Relaxed surfaces of Ba3SbTe (P3m1)

Miller indices refer to the conventional cell with roughly a = 5.0 Å, c = 12.4 Å. A slab's termination, or an adsorbate's site, needn't be the most stable one. Unless it was free, the lattice is the bulk crystal's, which may come from another functional.

A (0001) slab (Ba3SbTe), relaxed in r2SCAN+rVV10 with the first atom held:
5
Lattice="5.0194 0 0 -2.5097 4.3469 0 0 0 23.4788" pbc="T T F"
Ba 2.51 1.449 11.529
Ba 0 0 7.893
Sb 0 2.898 9.537
Te 0 0 13.732
Ba 0 2.898 15.575
